Relaxed structures from a DFT study of atomic H adsorbed on Si-terminated CoSi2(111)

They can include metastable forms and reference structures, such as a clean host or a free molecule. Learned potentials proposed many of the starting structures, and made any amorphous part.

A slab (Co36HSi72), relaxed in rev-vdW-DF2 with the first 54 atoms held:
109
Lattice="11.3475 0 0 -5.6737 9.8272 0 0 0 25" pbc="T T F"
Si 0 2.184 6
Si 3.783 2.184 6
Si 7.565 2.184 6
Si -1.891 5.46 6
Si 1.891 5.46 6
Si 5.674 5.46 6
Si -3.782 8.735 6
Si 0 8.735 6
Si 3.783 8.735 6
Co 1.891 1.092 6.772
Co 5.674 1.092 6.772
Co 9.456 1.092 6.772
Co 0 4.368 6.772
Co 3.783 4.368 6.772
Co 7.565 4.368 6.772
Co -1.891 7.643 6.772
Co 1.891 7.643 6.772
Co 5.674 7.643 6.772
Si 0 0 7.544
Si 3.783 0 7.544
Si 7.565 0 7.544
Si -1.891 3.276 7.544
Si 1.891 3.276 7.544
Si 5.674 3.276 7.544
Si -3.783 6.552 7.544
Si 0 6.552 7.544
Si 3.783 6.552 7.544
Si 1.891 1.092 9.088
Si 5.674 1.092 9.088
Si 9.456 1.092 9.088
Si 0 4.368 9.088
Si 3.783 4.368 9.088
Si 7.565 4.368 9.088
Si -1.891 7.643 9.088
Si 1.891 7.643 9.088
Si 5.674 7.643 9.088
Co 0 0 9.861
Co 3.783 0 9.861
Co 7.565 0 9.861
Co -1.891 3.276 9.861
Co 1.891 3.276 9.861
Co 5.674 3.276 9.861
Co -3.783 6.552 9.861
Co 0 6.552 9.861
Co 3.783 6.552 9.861
Si 0 2.184 10.633
Si 3.783 2.184 10.633
Si 7.565 2.184 10.633
Si -1.891 5.46 10.633
Si 1.891 5.46 10.633
Si 5.674 5.46 10.633
Si -3.782 8.735 10.633
Si 0 8.735 10.633
Si 3.783 8.735 10.633
Si -1.853 3.254 12.196
Si 1.925 3.254 12.193
Si 5.7 3.254 12.195
Si -3.75 6.54 12.195
Si 0.034 6.531 12.19
Si 3.815 6.533 12.188
Si -5.638 9.809 12.193
Si -1.858 9.808 12.188
Si 1.926 9.808 12.19
Co 0.038 2.162 12.947
Co 3.805 2.16 12.946
Co 7.595 2.166 12.935
Co -1.861 5.443 12.935
Co 1.923 5.439 12.933
Co 5.701 5.444 12.937
Co -3.75 8.728 12.946
Co 0.032 8.717 12.929
Co 3.816 8.718 12.933
Si 5.698 1.075 13.715
Si 9.483 1.076 13.714
Si 0.027 4.352 13.714
Si 3.806 4.351 13.715
Si 7.589 4.354 13.709
Si -1.864 7.631 13.715
Si 1.92 7.627 13.704
Si 5.7 7.631 13.715
Si 1.914 1.079 13.757
Si 1.914 5.452 15.246
Si 0.049 8.707 15.23
Si 3.8 8.72 15.246
Si 0.037 2.162 15.267
Si 3.805 2.164 15.256
Si 7.583 2.166 15.252
Si 5.692 5.449 15.255
Si -1.867 5.453 15.252
Si -3.753 8.726 15.256
Co 5.686 1.07 16.021
Co 9.475 1.085 16.017
Co 3.802 4.345 16.022
Co 0.016 4.355 16.017
Co 7.587 4.355 16.009
Co -1.866 7.644 16.021
Co 1.92 7.627 16.008
Co 5.703 7.638 16.022
Co 1.913 1.08 16.126
Si -1.885 3.272 16.698
Si 1.897 3.31 16.689
Si 5.699 3.264 16.685
Si -3.76 6.535 16.685
Si 0.02 6.543 16.701
Si 3.801 6.541 16.705
Si -1.828 9.791 16.709
Si 1.908 9.814 16.701
Si 5.647 9.805 16.689
H 2.538 0.719 17.56

A slab (Co36HSi72), relaxed in rev-vdW-DF2 with the first 54 atoms held:
109
Lattice="11.3475 0 0 -5.6737 9.8272 0 0 0 25" pbc="T T F"
Si 0 2.184 6
Si 3.783 2.184 6
Si 7.565 2.184 6
Si -1.891 5.46 6
Si 1.891 5.46 6
Si 5.674 5.46 6
Si -3.782 8.735 6
Si 0 8.735 6
Si 3.783 8.735 6
Co 1.891 1.092 6.772
Co 5.674 1.092 6.772
Co 9.456 1.092 6.772
Co 0 4.368 6.772
Co 3.783 4.368 6.772
Co 7.565 4.368 6.772
Co -1.891 7.643 6.772
Co 1.891 7.643 6.772
Co 5.674 7.643 6.772
Si 0 0 7.544
Si 3.783 0 7.544
Si 7.565 0 7.544
Si -1.891 3.276 7.544
Si 1.891 3.276 7.544
Si 5.674 3.276 7.544
Si -3.783 6.552 7.544
Si 0 6.552 7.544
Si 3.783 6.552 7.544
Si 1.891 1.092 9.088
Si 5.674 1.092 9.088
Si 9.456 1.092 9.088
Si 0 4.368 9.088
Si 3.783 4.368 9.088
Si 7.565 4.368 9.088
Si -1.891 7.643 9.088
Si 1.891 7.643 9.088
Si 5.674 7.643 9.088
Co 0 0 9.861
Co 3.783 0 9.861
Co 7.565 0 9.861
Co -1.891 3.276 9.861
Co 1.891 3.276 9.861
Co 5.674 3.276 9.861
Co -3.783 6.552 9.861
Co 0 6.552 9.861
Co 3.783 6.552 9.861
Si 0 2.184 10.633
Si 3.783 2.184 10.633
Si 7.565 2.184 10.633
Si -1.891 5.46 10.633
Si 1.891 5.46 10.633
Si 5.674 5.46 10.633
Si -3.782 8.735 10.633
Si 0 8.735 10.633
Si 3.783 8.735 10.633
Si -1.859 3.257 12.188
Si 1.924 3.264 12.195
Si 5.708 3.255 12.19
Si -3.748 6.532 12.19
Si 0.036 6.534 12.193
Si 3.816 6.532 12.188
Si -5.647 9.805 12.195
Si -1.853 9.805 12.196
Si 1.925 9.805 12.193
Co 0.027 2.168 12.937
Co 3.813 2.167 12.935
Co 7.597 2.164 12.933
Co -1.858 5.442 12.933
Co 5.705 5.441 12.929
Co 1.923 5.452 12.946
Co -3.753 8.718 12.935
Co 0.038 8.713 12.946
Co 3.805 8.711 12.946
Si 1.915 1.079 13.709
Si 5.701 1.076 13.714
Si 9.48 1.076 13.715
Si 0.026 4.355 13.715
Si 3.809 4.356 13.715
Si 7.594 4.351 13.704
Si -1.864 7.628 13.714
Si 5.698 7.627 13.715
Si 1.914 7.63 13.756
Si 7.587 2.176 15.246
Si -1.873 5.444 15.246
Si 5.722 5.432 15.23
Si 0.018 2.174 15.255
Si 3.807 2.178 15.252
Si 1.92 5.45 15.256
Si -3.765 8.718 15.252
Si 0.037 8.714 15.267
Si 3.805 8.716 15.256
Co 1.913 1.08 16.009
Co 5.689 1.08 16.017
Co 9.476 1.07 16.022
Co 0.029 4.362 16.022
Co 3.807 4.369 16.021
Co 7.593 4.352 16.008
Co -1.873 7.636 16.017
Co 5.686 7.622 16.021
Co 1.913 7.632 16.126
Si 7.571 0.034 16.689
Si -1.873 3.265 16.705
Si 1.914 3.26 16.685
Si 5.693 3.268 16.7
Si -3.766 6.539 16.7
Si -0.026 6.53 16.689
Si 3.845 6.516 16.709
Si -5.649 9.816 16.685
Si -1.885 9.824 16.698
H 2.538 7.27 17.561

A slab (Co36HSi72), relaxed in rev-vdW-DF2 with the first 54 atoms held:
109
Lattice="11.3475 0 0 -5.6737 9.8272 0 0 0 25" pbc="T T F"
Si 0 2.184 6
Si 3.783 2.184 6
Si 7.565 2.184 6
Si -1.891 5.46 6
Si 1.891 5.46 6
Si 5.674 5.46 6
Si -3.782 8.735 6
Si 0 8.735 6
Si 3.783 8.735 6
Co 1.891 1.092 6.772
Co 5.674 1.092 6.772
Co 9.456 1.092 6.772
Co 0 4.368 6.772
Co 3.783 4.368 6.772
Co 7.565 4.368 6.772
Co -1.891 7.643 6.772
Co 1.891 7.643 6.772
Co 5.674 7.643 6.772
Si 0 0 7.544
Si 3.783 0 7.544
Si 7.565 0 7.544
Si -1.891 3.276 7.544
Si 1.891 3.276 7.544
Si 5.674 3.276 7.544
Si -3.783 6.552 7.544
Si 0 6.552 7.544
Si 3.783 6.552 7.544
Si 1.891 1.092 9.088
Si 5.674 1.092 9.088
Si 9.456 1.092 9.088
Si 0 4.368 9.088
Si 3.783 4.368 9.088
Si 7.565 4.368 9.088
Si -1.891 7.643 9.088
Si 1.891 7.643 9.088
Si 5.674 7.643 9.088
Co 0 0 9.861
Co 3.783 0 9.861
Co 7.565 0 9.861
Co -1.891 3.276 9.861
Co 1.891 3.276 9.861
Co 5.674 3.276 9.861
Co -3.783 6.552 9.861
Co 0 6.552 9.861
Co 3.783 6.552 9.861
Si 0 2.184 10.633
Si 3.783 2.184 10.633
Si 7.565 2.184 10.633
Si -1.891 5.46 10.633
Si 1.891 5.46 10.633
Si 5.674 5.46 10.633
Si -3.782 8.735 10.633
Si 0 8.735 10.633
Si 3.783 8.735 10.633
Si -1.857 3.256 12.187
Si 1.927 3.257 12.193
Si 5.707 3.256 12.193
Si -3.749 6.533 12.193
Si 0.033 6.534 12.194
Si 3.816 6.533 12.192
Si -5.639 9.806 12.192
Si -1.86 9.809 12.176
Si 1.923 9.808 12.194
Co 0.026 2.169 12.927
Co 7.601 2.17 12.929
Co -1.861 5.434 12.929
Co 1.923 5.443 12.944
Co 5.703 5.443 12.944
Co 3.813 8.717 12.945
Co 3.814 2.168 12.953
Co -3.752 8.716 12.953
Co 0.03 8.718 12.953
Si 1.913 1.079 13.684
Si 5.703 1.08 13.686
Si 9.482 1.078 13.706
Si 0.026 4.352 13.706
Si 3.807 4.355 13.712
Si 7.59 4.353 13.707
Si -1.866 7.624 13.686
Si 1.917 7.629 13.71
Si 5.698 7.629 13.712
Si 0.014 2.176 15.238
Si 7.606 2.177 15.238
Si -1.864 5.429 15.238
Si 3.81 2.16 15.285
Si 1.917 5.443 15.261
Si 5.704 5.443 15.26
Si -3.748 8.725 15.285
Si 0.019 8.725 15.286
Si 3.809 8.723 15.261
Co 1.897 1.09 15.961
Co 5.72 1.091 15.964
Co 9.482 1.084 16.012
Co 0.021 4.35 16.012
Co 3.808 4.355 16.018
Co 7.596 4.351 16.014
Co -1.867 7.605 15.964
Co 1.917 7.629 16.015
Co 5.698 7.629 16.018
Si -1.871 3.265 16.701
Si 1.904 3.264 16.667
Si 5.702 3.265 16.667
Si -3.758 6.533 16.666
Si 0.015 6.533 16.666
Si 3.802 6.541 16.682
Si -5.656 9.823 16.667
Si -1.872 9.816 16.721
Si 1.915 9.824 16.667
H -1.866 9.812 18.228
